Relaxed structures from a DFT study of Si2Cl6 adsorbed on Si-terminated CoSi2(111) precovered with 2.7 Co per nm²

They can include metastable forms and reference structures, such as a clean host or a free molecule. Learned potentials proposed many of the starting structures, and made any amorphous part.

A slab (Cl6Co39Si74), relaxed in rev-vdW-DF2 with the first 54 atoms held:
119
Lattice="11.3475 0 0 -5.6737 9.8272 0 0 0 30" pbc="T T F"
Si 0 2.184 6
Si 3.783 2.184 6
Si 7.565 2.184 6
Si -1.891 5.46 6
Si 1.891 5.46 6
Si 5.674 5.46 6
Si -3.782 8.735 6
Si 0 8.735 6
Si 3.783 8.735 6
Co 1.891 1.092 6.772
Co 5.674 1.092 6.772
Co 9.456 1.092 6.772
Co 0 4.368 6.772
Co 3.783 4.368 6.772
Co 7.565 4.368 6.772
Co -1.891 7.643 6.772
Co 1.891 7.643 6.772
Co 5.674 7.643 6.772
Si 0 0 7.544
Si 3.783 0 7.544
Si 7.565 0 7.544
Si -1.891 3.276 7.544
Si 1.891 3.276 7.544
Si 5.674 3.276 7.544
Si -3.783 6.552 7.544
Si 0 6.552 7.544
Si 3.783 6.552 7.544
Si 1.891 1.092 9.088
Si 5.674 1.092 9.088
Si 9.456 1.092 9.088
Si 0 4.368 9.088
Si 3.783 4.368 9.088
Si 7.565 4.368 9.088
Si -1.891 7.643 9.088
Si 1.891 7.643 9.088
Si 5.674 7.643 9.088
Co 0 0 9.861
Co 3.783 0 9.861
Co 7.565 0 9.861
Co -1.891 3.276 9.861
Co 1.891 3.276 9.861
Co 5.674 3.276 9.861
Co -3.783 6.552 9.861
Co 0 6.552 9.861
Co 3.783 6.552 9.861
Si 0 2.184 10.633
Si 3.783 2.184 10.633
Si 7.565 2.184 10.633
Si -1.891 5.46 10.633
Si 1.891 5.46 10.633
Si 5.674 5.46 10.633
Si -3.782 8.735 10.633
Si 0 8.735 10.633
Si 3.783 8.735 10.633
Si -1.866 3.259 12.203
Si 1.916 3.252 12.187
Si 5.71 3.261 12.188
Si -3.75 6.53 12.187
Si 0.02 6.533 12.188
Si 3.814 6.537 12.193
Si -5.642 9.816 12.186
Si -1.865 9.811 12.171
Si 1.921 9.819 12.189
Co 3.812 2.165 12.935
Co 1.903 5.434 12.925
Co 5.71 5.443 12.939
Co -3.755 8.718 12.937
Co 0.02 8.726 12.935
Co 3.814 8.738 12.933
Co 0.024 2.167 12.958
Co 7.588 2.17 12.964
Co -1.87 5.446 12.96
Si 1.906 1.084 13.725
Si 5.705 1.084 13.739
Si 9.475 1.087 13.746
Si 0.013 4.352 13.735
Si 3.803 4.367 13.704
Si 7.588 4.353 13.749
Si -1.867 7.622 13.733
Si 1.925 7.626 13.691
Si 5.685 7.628 13.721
Si 3.809 2.163 15.174
Si 1.921 5.443 15.235
Si -3.744 8.727 15.173
Si 0.027 8.723 15.176
Si 3.819 8.722 15.249
Si 0.056 2.142 15.274
Si 7.56 2.157 15.289
Si 5.706 5.448 15.261
Si -1.875 5.479 15.281
Co 1.956 1.054 16.039
Co 3.812 4.357 16
Co 1.931 7.623 15.977
Co 5.708 7.632 16.028
Co 5.669 1.062 16.064
Co 9.485 1.083 16.071
Co 0.019 4.345 16.052
Co 7.593 4.352 16.078
Co -1.864 7.665 16.055
Si 3.809 6.538 16.624
Si -1.868 3.264 16.696
Si 1.892 3.293 16.726
Si 0.04 6.499 16.73
Si 5.717 3.301 16.818
Si 7.572 6.498 16.829
Si 1.955 9.814 16.773
Si 5.657 9.823 16.802
Si -1.836 9.812 17.103
Co -3.805 8.703 17.442
Co 3.792 2.231 17.451
Co 0.091 8.675 17.456
Cl 3.208 2.428 19.715
Cl 0.387 8.116 19.698
Cl -3.6 8.958 19.814
Cl 6.814 1.539 20.215
Si 3.346 0.573 20.662
Si -0.039 9.818 20.816
Cl 2.623 0.836 22.564
Cl 0.383 9.362 22.772

A slab (Cl6Co39Si74), relaxed in rev-vdW-DF2 with the first 54 atoms held:
119
Lattice="11.3475 0 0 -5.6737 9.8272 0 0 0 30" pbc="T T F"
Si 0 2.184 6
Si 3.783 2.184 6
Si 7.565 2.184 6
Si -1.891 5.46 6
Si 1.891 5.46 6
Si 5.674 5.46 6
Si -3.782 8.735 6
Si 0 8.735 6
Si 3.783 8.735 6
Co 1.891 1.092 6.772
Co 5.674 1.092 6.772
Co 9.456 1.092 6.772
Co 0 4.368 6.772
Co 3.783 4.368 6.772
Co 7.565 4.368 6.772
Co -1.891 7.643 6.772
Co 1.891 7.643 6.772
Co 5.674 7.643 6.772
Si 0 0 7.544
Si 3.783 0 7.544
Si 7.565 0 7.544
Si -1.891 3.276 7.544
Si 1.891 3.276 7.544
Si 5.674 3.276 7.544
Si -3.783 6.552 7.544
Si 0 6.552 7.544
Si 3.783 6.552 7.544
Si 1.891 1.092 9.088
Si 5.674 1.092 9.088
Si 9.456 1.092 9.088
Si 0 4.368 9.088
Si 3.783 4.368 9.088
Si 7.565 4.368 9.088
Si -1.891 7.643 9.088
Si 1.891 7.643 9.088
Si 5.674 7.643 9.088
Co 0 0 9.861
Co 3.783 0 9.861
Co 7.565 0 9.861
Co -1.891 3.276 9.861
Co 1.891 3.276 9.861
Co 5.674 3.276 9.861
Co -3.783 6.552 9.861
Co 0 6.552 9.861
Co 3.783 6.552 9.861
Si 0 2.184 10.633
Si 3.783 2.184 10.633
Si 7.565 2.184 10.633
Si -1.891 5.46 10.633
Si 1.891 5.46 10.633
Si 5.674 5.46 10.633
Si -3.782 8.735 10.633
Si 0 8.735 10.633
Si 3.783 8.735 10.633
Si -1.867 3.256 12.203
Si 1.913 3.252 12.188
Si 5.708 3.257 12.188
Si -3.75 6.533 12.187
Si 0.019 6.534 12.188
Si 3.812 6.538 12.192
Si -5.647 9.816 12.186
Si -1.866 9.809 12.171
Si 1.921 9.818 12.188
Co 3.808 2.162 12.937
Co 1.9 5.437 12.924
Co 5.712 5.443 12.934
Co -3.76 8.723 12.937
Co 0.021 8.726 12.934
Co 3.81 8.737 12.936
Co 0.023 2.165 12.963
Co 7.587 2.166 12.964
Co -1.87 5.444 12.956
Si 1.904 1.085 13.735
Si 5.703 1.082 13.74
Si 7.588 4.35 13.742
Si 0.012 4.351 13.735
Si 3.802 4.368 13.693
Si -1.87 7.622 13.723
Si 1.922 7.626 13.7
Si 5.683 7.628 13.72
Si 9.474 1.084 13.753
Si 3.81 2.167 15.175
Si 1.919 5.443 15.234
Si -3.748 8.729 15.172
Si 0.02 8.721 15.175
Si 0.053 2.138 15.28
Si 7.563 2.143 15.29
Si 5.705 5.447 15.253
Si -1.874 5.478 15.275
Si 3.814 8.721 15.255
Co 3.811 4.362 15.982
Co 1.924 7.625 15.991
Co 5.705 7.629 16.026
Co -1.869 7.666 16.037
Co 1.953 1.056 16.058
Co 5.668 1.055 16.066
Co 9.485 1.075 16.082
Co 0.017 4.343 16.051
Co 7.595 4.345 16.066
Si 3.806 6.536 16.623
Si -1.868 3.26 16.696
Si 1.889 3.294 16.734
Si 0.038 6.501 16.716
Si 5.718 3.295 16.781
Si 7.573 6.491 16.802
Si 1.954 9.807 16.811
Si 5.657 9.815 16.825
Si 3.822 0.004 17.112
Co -3.8 8.685 17.442
Co 3.797 2.247 17.452
Co 0.068 8.677 17.458
Cl 3.454 2.741 19.705
Cl -0.048 8.035 19.71
Cl -3.476 8.683 19.803
Cl 6.641 1.773 20.227
Si -1.594 9.07 20.656
Si 4.711 1.517 20.823
Cl -1.732 8.299 22.553
Cl 4.513 2.099 22.781

A slab (Cl6Co39Si74), relaxed in rev-vdW-DF2 with the first 54 atoms held:
119
Lattice="11.3475 0 0 -5.6737 9.8272 0 0 0 30" pbc="T T F"
Si 0 2.184 6
Si 3.783 2.184 6
Si 7.565 2.184 6
Si -1.891 5.46 6
Si 1.891 5.46 6
Si 5.674 5.46 6
Si -3.782 8.735 6
Si 0 8.735 6
Si 3.783 8.735 6
Co 1.891 1.092 6.772
Co 5.674 1.092 6.772
Co 9.456 1.092 6.772
Co 0 4.368 6.772
Co 3.783 4.368 6.772
Co 7.565 4.368 6.772
Co -1.891 7.643 6.772
Co 1.891 7.643 6.772
Co 5.674 7.643 6.772
Si 0 0 7.544
Si 3.783 0 7.544
Si 7.565 0 7.544
Si -1.891 3.276 7.544
Si 1.891 3.276 7.544
Si 5.674 3.276 7.544
Si -3.783 6.552 7.544
Si 0 6.552 7.544
Si 3.783 6.552 7.544
Si 1.891 1.092 9.088
Si 5.674 1.092 9.088
Si 9.456 1.092 9.088
Si 0 4.368 9.088
Si 3.783 4.368 9.088
Si 7.565 4.368 9.088
Si -1.891 7.643 9.088
Si 1.891 7.643 9.088
Si 5.674 7.643 9.088
Co 0 0 9.861
Co 3.783 0 9.861
Co 7.565 0 9.861
Co -1.891 3.276 9.861
Co 1.891 3.276 9.861
Co 5.674 3.276 9.861
Co -3.783 6.552 9.861
Co 0 6.552 9.861
Co 3.783 6.552 9.861
Si 0 2.184 10.633
Si 3.783 2.184 10.633
Si 7.565 2.184 10.633
Si -1.891 5.46 10.633
Si 1.891 5.46 10.633
Si 5.674 5.46 10.633
Si -3.782 8.735 10.633
Si 0 8.735 10.633
Si 3.783 8.735 10.633
Si -1.863 3.259 12.199
Si 1.914 3.26 12.187
Si 5.71 3.261 12.188
Si -3.752 6.528 12.188
Si 0.024 6.53 12.188
Si 3.81 6.535 12.195
Si -5.648 9.815 12.187
Si -1.863 9.811 12.173
Si 1.922 9.817 12.188
Co 3.808 2.171 12.934
Co 1.905 5.439 12.94
Co 5.706 5.441 12.942
Co -3.758 8.72 12.934
Co 0.025 8.721 12.932
Co 3.807 8.734 12.94
Co 0.022 2.171 12.955
Co 7.594 2.171 12.953
Co -1.866 5.441 12.953
Si 1.9 1.087 13.722
Si 5.709 1.086 13.721
Si 9.477 1.085 13.747
Si 0.016 4.353 13.747
Si 3.801 4.368 13.721
Si 7.589 4.354 13.744
Si -1.869 7.616 13.721
Si 1.922 7.625 13.719
Si 5.683 7.627 13.721
Si 3.808 2.152 15.166
Si -3.742 8.729 15.166
Si 0.013 8.728 15.166
Si 0.049 2.155 15.274
Si 7.573 2.158 15.276
Si 1.919 5.443 15.257
Si 5.702 5.443 15.262
Si -1.864 5.466 15.276
Si 3.811 8.72 15.257
Co 1.931 1.069 16.034
Co 5.692 1.072 16.033
Co 3.81 4.348 16.027
Co -1.865 7.637 16.033
Co 1.916 7.629 16.022
Co 5.705 7.63 16.028
Co 9.486 1.078 16.071
Co 0.027 4.349 16.071
Co 7.595 4.351 16.067
Si 3.807 6.537 16.631
Si -1.867 3.262 16.698
Si 1.885 3.292 16.81
Si 5.732 3.295 16.812
Si 0.035 6.495 16.806
Si 7.578 6.492 16.812
Si 1.957 9.826 16.805
Si 5.657 9.824 16.81
Si -1.864 9.811 16.889
Co 3.808 2.221 17.43
Co -3.802 8.694 17.43
Co 0.07 8.695 17.435
Cl 3.821 1.953 19.778
Cl -3.561 8.817 19.779
Cl -0.144 8.821 19.779
Si -1.854 9.807 20.461
Si -1.85 9.806 22.8
Cl 2.136 0.921 23.471
Cl 5.487 0.969 23.463
Cl -1.821 7.871 23.464

A slab (Cl6Co39Si74), relaxed in rev-vdW-DF2 with the first 54 atoms held:
119
Lattice="11.3475 0 0 -5.6737 9.8272 0 0 0 30" pbc="T T F"
Si 0 2.184 6
Si 3.783 2.184 6
Si 7.565 2.184 6
Si -1.891 5.46 6
Si 1.891 5.46 6
Si 5.674 5.46 6
Si -3.782 8.735 6
Si 0 8.735 6
Si 3.783 8.735 6
Co 1.891 1.092 6.772
Co 5.674 1.092 6.772
Co 9.456 1.092 6.772
Co 0 4.368 6.772
Co 3.783 4.368 6.772
Co 7.565 4.368 6.772
Co -1.891 7.643 6.772
Co 1.891 7.643 6.772
Co 5.674 7.643 6.772
Si 0 0 7.544
Si 3.783 0 7.544
Si 7.565 0 7.544
Si -1.891 3.276 7.544
Si 1.891 3.276 7.544
Si 5.674 3.276 7.544
Si -3.783 6.552 7.544
Si 0 6.552 7.544
Si 3.783 6.552 7.544
Si 1.891 1.092 9.088
Si 5.674 1.092 9.088
Si 9.456 1.092 9.088
Si 0 4.368 9.088
Si 3.783 4.368 9.088
Si 7.565 4.368 9.088
Si -1.891 7.643 9.088
Si 1.891 7.643 9.088
Si 5.674 7.643 9.088
Co 0 0 9.861
Co 3.783 0 9.861
Co 7.565 0 9.861
Co -1.891 3.276 9.861
Co 1.891 3.276 9.861
Co 5.674 3.276 9.861
Co -3.783 6.552 9.861
Co 0 6.552 9.861
Co 3.783 6.552 9.861
Si 0 2.184 10.633
Si 3.783 2.184 10.633
Si 7.565 2.184 10.633
Si -1.891 5.46 10.633
Si 1.891 5.46 10.633
Si 5.674 5.46 10.633
Si -3.782 8.735 10.633
Si 0 8.735 10.633
Si 3.783 8.735 10.633
Si -1.864 3.255 12.203
Si 1.916 3.251 12.187
Si 5.711 3.256 12.188
Si -3.748 6.532 12.187
Si 0.021 6.533 12.188
Si 3.814 6.537 12.192
Si -5.644 9.815 12.186
Si -1.864 9.808 12.171
Si 1.923 9.817 12.188
Co 3.811 2.161 12.938
Co 1.903 5.436 12.924
Co 5.714 5.442 12.935
Co -3.757 8.722 12.937
Co 0.024 8.725 12.933
Co 3.813 8.736 12.936
Co 0.026 2.164 12.963
Co 7.59 2.165 12.964
Co -1.867 5.443 12.956
Si 1.907 1.084 13.736
Si 5.706 1.081 13.74
Si 0.015 4.35 13.735
Si 7.591 4.349 13.742
Si 3.804 4.367 13.694
Si -1.867 7.621 13.723
Si 1.925 7.625 13.699
Si 5.686 7.627 13.721
Si 9.477 1.083 13.753
Si 3.814 2.165 15.176
Si 1.923 5.441 15.234
Si -3.743 8.728 15.173
Si 0.024 8.72 15.174
Si 0.058 2.136 15.281
Si 7.568 2.142 15.29
Si 5.709 5.446 15.253
Si -1.87 5.475 15.274
Si 3.819 8.719 15.255
Co 3.815 4.36 15.983
Co 1.929 7.623 15.991
Co 5.71 7.628 16.027
Co -1.865 7.663 16.037
Co 1.958 1.054 16.06
Co 5.673 1.053 16.065
Co 9.49 1.073 16.082
Co 0.022 4.341 16.052
Co 7.6 4.343 16.066
Si 3.811 6.535 16.624
Si -1.864 3.258 16.696
Si 1.894 3.292 16.738
Si 0.043 6.499 16.715
Si 5.723 3.293 16.781
Si 7.577 6.488 16.802
Si 1.959 9.806 16.81
Si 5.662 9.813 16.827
Si 3.828 0.002 17.111
Co -3.794 8.683 17.443
Co 3.803 2.245 17.452
Co 0.074 8.675 17.457
Cl 3.478 2.73 19.71
Cl -0.022 8.026 19.706
Cl -3.451 8.67 19.806
Cl 6.668 1.764 20.217
Si -1.567 9.059 20.657
Si 4.741 1.506 20.822
Cl -1.698 8.284 22.554
Cl 4.555 2.087 22.782

A slab (Cl6Co39Si74), relaxed in rev-vdW-DF2 with the first 54 atoms held:
119
Lattice="11.3475 0 0 -5.6737 9.8272 0 0 0 30" pbc="T T F"
Si 0 2.184 6
Si 3.783 2.184 6
Si 7.565 2.184 6
Si -1.891 5.46 6
Si 1.891 5.46 6
Si 5.674 5.46 6
Si -3.782 8.735 6
Si 0 8.735 6
Si 3.783 8.735 6
Co 1.891 1.092 6.772
Co 5.674 1.092 6.772
Co 9.456 1.092 6.772
Co 0 4.368 6.772
Co 3.783 4.368 6.772
Co 7.565 4.368 6.772
Co -1.891 7.643 6.772
Co 1.891 7.643 6.772
Co 5.674 7.643 6.772
Si 0 0 7.544
Si 3.783 0 7.544
Si 7.565 0 7.544
Si -1.891 3.276 7.544
Si 1.891 3.276 7.544
Si 5.674 3.276 7.544
Si -3.783 6.552 7.544
Si 0 6.552 7.544
Si 3.783 6.552 7.544
Si 1.891 1.092 9.088
Si 5.674 1.092 9.088
Si 9.456 1.092 9.088
Si 0 4.368 9.088
Si 3.783 4.368 9.088
Si 7.565 4.368 9.088
Si -1.891 7.643 9.088
Si 1.891 7.643 9.088
Si 5.674 7.643 9.088
Co 0 0 9.861
Co 3.783 0 9.861
Co 7.565 0 9.861
Co -1.891 3.276 9.861
Co 1.891 3.276 9.861
Co 5.674 3.276 9.861
Co -3.783 6.552 9.861
Co 0 6.552 9.861
Co 3.783 6.552 9.861
Si 0 2.184 10.633
Si 3.783 2.184 10.633
Si 7.565 2.184 10.633
Si -1.891 5.46 10.633
Si 1.891 5.46 10.633
Si 5.674 5.46 10.633
Si -3.782 8.735 10.633
Si 0 8.735 10.633
Si 3.783 8.735 10.633
Si -1.866 3.257 12.202
Si 1.914 3.252 12.184
Si 5.704 3.253 12.185
Si -3.755 6.532 12.189
Si 0.023 6.533 12.189
Si 3.808 6.536 12.192
Si -5.646 9.814 12.186
Si -1.865 9.808 12.173
Si 1.917 9.815 12.187
Co 3.805 2.161 12.935
Co 1.904 5.432 12.932
Co 5.703 5.433 12.934
Co -3.755 8.725 12.94
Co 0.019 8.725 12.94
Co 3.806 8.736 12.932
Co 0.025 2.166 12.961
Co 7.585 2.166 12.959
Co -1.869 5.447 12.954
Si 1.895 1.082 13.743
Si 5.709 1.082 13.742
Si 9.475 1.086 13.747
Si 0.012 4.351 13.735
Si 3.799 4.369 13.719
Si 7.59 4.352 13.733
Si -1.871 7.62 13.733
Si 1.92 7.624 13.705
Si 5.683 7.625 13.707
Si 3.805 2.157 15.143
Si 1.92 5.44 15.247
Si -3.749 8.735 15.182
Si 0.013 8.736 15.183
Si 3.808 8.721 15.246
Si 0.053 2.145 15.282
Si 7.563 2.146 15.283
Si 5.694 5.442 15.251
Si -1.866 5.476 15.277
Co 0.022 4.346 16.05
Co 7.592 4.348 16.047
Co 3.807 4.362 16.033
Co 1.919 7.623 15.997
Co 5.697 7.625 16.002
Co 1.937 1.061 16.077
Co 5.679 1.065 16.076
Co 9.483 1.079 16.07
Co -1.869 7.663 16.05
Si 3.805 6.548 16.629
Si -1.87 3.265 16.687
Si 1.872 3.308 16.818
Si 5.738 3.309 16.82
Si 0.036 6.495 16.764
Si 7.571 6.494 16.767
Si 1.957 9.811 16.789
Si 5.65 9.81 16.794
Si -1.865 9.793 17.106
Co 3.804 2.229 17.326
Co -3.824 8.669 17.456
Co 0.087 8.666 17.459
Cl -3.867 8.797 19.808
Cl 0.146 8.799 19.805
Cl 0.032 5.439 20.091
Cl 7.598 5.438 20.093
Si -3.048 7.188 20.871
Si -0.669 7.189 20.87
Cl -3.694 7.409 22.803
Cl -0.02 7.41 22.801
